Relaxed point defects in NaSiS3Sr3 (P-42m)

Each is one defect in a periodic cell, named by the atoms that it adds and removes. Nearby atoms may have rearranged, and its site needn't be the most stable one. Unless it was free, the lattice is the bulk crystal's, which may come from another functional.

One S vacancy (Na16S47Si16Sr48), relaxed in r2SCAN:
127
Lattice="12.0523 0 0 0 12.0523 0 0 0 23.7393" pbc="T T T"
Si 6.854 5.143 0.845
Si 5.143 6.854 0.845
Si 11.106 6.969 0.82
Si 6.969 11.106 0.82
Si 5.325 0.833 0.877
Si 11.247 0.91 0.928
Si 0.833 5.325 0.877
Si 0.91 11.247 0.928
Na 7.994 1.742 1.612
Na 10.322 4.161 1.637
Na 7.849 7.849 1.579
Na 1.742 7.994 1.612
Na 10.22 10.22 1.577
Na 4.161 10.322 1.637
Na 4.148 4.148 1.656
Na 1.799 1.799 1.913
Sr 10.597 1.433 4.314
Sr 4.676 1.458 4.264
S 7.64 1.586 4.337
S 10.5 4.445 4.343
Sr 7.474 4.603 4.274
Sr 1.458 4.676 4.264
Sr 4.603 7.474 4.274
Sr 10.611 7.469 4.274
S 1.586 7.64 4.337
S 7.612 7.612 4.321
S 4.445 10.5 4.343
S 10.478 10.478 4.33
Sr 1.433 10.597 4.314
Sr 7.469 10.611 4.274
S 4.465 4.465 4.367
S 4.531 1.493 7.296
Sr 7.556 1.53 7.333
S 10.579 1.488 7.321
S 1.493 4.531 7.296
Sr 4.511 4.511 7.33
S 7.521 4.542 7.312
Sr 10.533 4.506 7.326
S 4.542 7.521 7.312
S 10.573 7.514 7.309
Sr 1.53 7.556 7.333
Sr 7.554 7.554 7.318
Sr 4.506 10.533 7.326
Sr 10.526 10.526 7.326
S 1.488 10.579 7.321
S 7.514 10.573 7.309
Sr 1.529 1.529 7.369
Sr 7.53 4.524 10.346
Sr 4.524 7.53 10.346
S 7.536 7.536 10.345
Sr 10.548 7.528 10.345
Sr 7.528 10.548 10.345
S 1.511 1.511 10.355
Sr 4.527 1.504 10.353
S 7.536 1.51 10.352
Sr 10.547 1.502 10.358
Sr 1.504 4.527 10.353
S 4.515 4.515 10.356
S 10.545 4.514 10.353
S 1.51 7.536 10.352
Sr 1.502 10.547 10.358
S 4.514 10.545 10.353
S 10.542 10.542 10.352
Sr 1.5 1.5 13.395
S 4.511 1.508 13.379
Sr 7.525 1.497 13.385
S 10.539 1.507 13.378
S 1.508 4.511 13.379
Sr 4.52 4.52 13.386
S 7.534 4.508 13.371
Sr 10.547 4.52 13.384
Sr 1.497 7.525 13.385
S 4.508 7.534 13.371
Sr 7.522 7.522 13.372
S 10.536 7.534 13.367
S 1.507 10.539 13.378
Sr 4.52 10.547 13.384
S 7.534 10.536 13.367
Sr 10.546 10.546 13.383
S 1.482 1.482 16.429
Sr 4.495 1.519 16.418
S 7.507 1.47 16.414
Sr 10.524 1.519 16.412
Sr 1.519 4.495 16.418
S 4.533 4.533 16.418
Sr 7.544 4.483 16.4
S 10.561 4.534 16.413
S 1.47 7.507 16.414
Sr 4.483 7.544 16.4
S 7.495 7.495 16.392
Sr 10.514 7.545 16.391
Sr 1.519 10.524 16.412
Sr 7.545 10.514 16.391
S 4.534 10.561 16.413
S 10.562 10.562 16.414
Sr 7.463 1.404 19.445
S 4.445 1.567 19.421
S 10.475 1.571 19.407
S 1.567 4.445 19.421
S 7.596 4.42 19.389
Sr 4.576 4.576 19.449
Sr 10.604 4.585 19.437
Sr 7.429 7.429 19.393
Sr 1.404 7.463 19.445
S 4.42 7.596 19.389
S 10.438 7.598 19.367
S 7.598 10.438 19.367
S 1.571 10.475 19.407
Sr 4.585 10.604 19.437
Sr 10.607 10.607 19.442
Sr 1.437 1.437 19.471
Na 10.294 1.86 22.123
Na 7.789 4.112 22.106
Na 4.112 7.789 22.106
Na 10.075 7.751 22.051
Na 7.751 10.075 22.051
Na 1.86 10.294 22.123
Na 4.233 1.843 22.174
Na 1.843 4.233 22.174
Si 6.825 6.825 22.841
Si 6.986 0.784 22.855
Si 5.114 5.114 22.892
Si 11.193 5.208 22.889
Si 0.784 6.986 22.855
Si 5.208 11.193 22.889
Si 11.293 11.293 22.914
Si 0.962 0.962 23.013
